Relaxed point defects in MgYI5 (P2/m)

Each is one defect in a periodic cell, named by the atoms that it adds and removes. Nearby atoms may have rearranged, and its site needn't be the most stable one. Unless it was free, the lattice is the bulk crystal's, which may come from another functional.

Te in place of one I atom (I59Mg12TeY12, charge -1), loosely relaxed in r2SCAN+rVV10:
84
Lattice="0 -12.4259 0 -15.1851 0 -0.4106 2.6853 0 -17.5206" pbc="T T T"
Mg -10.244 -10.485 -17.121
Mg -10.108 -6.209 -17.066
Mg -10.243 -1.933 -17.123
I -8.397 -12.423 -16.48
I -8.506 -8.352 -16.514
I -8.503 -4.069 -16.518
I -0.23 -10.341 -15.474
I -0.197 -6.211 -15.502
I -0.229 -2.087 -15.477
Mg 1.683 -0.003 -14.776
I -5.095 -10.354 -14.698
I -5.119 -6.215 -14.702
I -5.095 -2.074 -14.698
Mg 1.621 -8.307 -14.641
I -11.567 -6.211 -14.581
Mg 1.628 -4.119 -14.636
I -11.556 -10.338 -14.545
I -11.547 -2.089 -14.545
I -2.481 -8.285 -12.653
I -2.484 -4.143 -12.651
I -2.505 -0.002 -12.649
Y -5.8 -8.288 -12.528
Y -5.801 -4.141 -12.529
Y -5.802 -0.001 -12.53
I -8.099 -10.357 -12.263
I -8.101 -6.214 -12.267
I -8.098 -2.072 -12.264
I 1.072 -8.276 -11.865
I 1.077 -4.151 -11.861
I 1.068 -0.002 -11.923
Y -1.108 -10.365 -10.679
Y -1.129 -6.214 -10.664
Y -1.109 -2.063 -10.679
I -4.806 -10.359 -10.431
I -4.807 -6.215 -10.428
I -4.802 -2.071 -10.432
I -10.531 -8.294 -9.288
I -10.533 -4.132 -9.29
I -10.508 0 -9.283
I 1.342 -10.364 -8.759
I 1.343 -6.211 -8.762
I 1.343 -2.067 -8.757
I -1.967 -8.292 -8.64
I -1.967 -4.134 -8.64
I -1.99 0 -8.648
I -7.699 -10.357 -7.499
I -7.689 -6.212 -7.503
I -7.7 -2.067 -7.499
Y -11.368 -6.212 -7.266
Y -11.385 -10.366 -7.25
Y -11.387 -2.061 -7.249
I -13.563 -8.281 -6.066
I -13.567 -4.147 -6.068
I -13.562 -12.424 -6.01
I -4.401 -10.357 -5.665
I -4.399 -6.21 -5.665
I -4.401 -2.066 -5.666
Y -6.699 -8.286 -5.402
Y -6.699 -4.138 -5.403
Y -6.696 0.001 -5.402
I -10.02 -8.282 -5.277
I -10.016 -4.142 -5.276
I -9.983 -0.001 -5.289
I -0.949 -10.335 -3.391
I -0.931 -6.213 -3.352
I -0.949 -2.09 -3.392
Mg -14.122 -8.305 -3.292
Mg -14.123 -4.123 -3.292
I -7.399 -10.353 -3.233
I -7.376 -6.212 -3.227
I -7.4 -2.072 -3.234
Mg -14.194 0 -3.157
I -12.274 -10.342 -2.454
I -12.275 -2.084 -2.456
I -12.299 -6.214 -2.43
I -4.111 -12.422 -1.457
I -3.991 -8.35 -1.42
I -3.992 -4.072 -1.416
Mg -2.388 -6.211 -0.863
Mg -2.258 -10.491 -0.812
Mg -2.261 -1.93 -0.815
I -15.182 -4.184 -0.416
I -0.001 -8.248 -0.001
Te -0.008 0 -0.002
